Relaxed structures from a DFT study of a free-standing 0.64 nm diameter [100] nanowire of NiSi (Pnma); 14 atoms per repeat

They can include metastable forms, forms that only their symmetry keeps from distorting, and reference structures, such as a clean host or a free molecule. Many lattices were held, and may come from another functional.

A wire (7 Ni and 7 Si atoms), relaxed in PBEsol:
14
Lattice="5.1166 0 0 0 17.3 0 0 -8.65 14.9822" pbc="T F F"
Ni 0.052 4.114 5.022
Ni 2.602 4.069 5.077
Si 1.25 2.376 5.919
Si 3.944 2.54 6.07
Si 3.924 5.62 6.104
Si 1.331 4.835 6.746
Ni 2.498 2.866 7.737
Ni 2.558 6.37 7.742
Ni 0.012 3.312 7.932
Ni 5.071 5.991 8.046
Si 3.443 4.613 8.817
Si 1.531 3.236 9.714
Si 1.547 5.996 9.694
Ni 5.095 4.614 10.255

A wire (7 Ni and 7 Si atoms, spin-polarized), relaxed in r2SCAN:
14
Lattice="5.1166 0 0 0 17.3 0 0 -8.65 14.9822" pbc="T F F"
Ni 0.032 4.101 5.012
Ni 2.605 4.078 5.082
Si 1.242 2.404 5.946
Si 3.938 2.522 6.078
Si 3.937 5.656 6.075
Si 1.304 4.852 6.715
Ni 2.552 6.35 7.726
Ni 2.506 2.852 7.754
Ni 0.022 3.309 7.936
Ni 5.067 5.982 8.047
Si 3.442 4.608 8.824
Si 1.55 3.241 9.731
Si 1.559 5.985 9.694
Ni 5.104 4.608 10.255
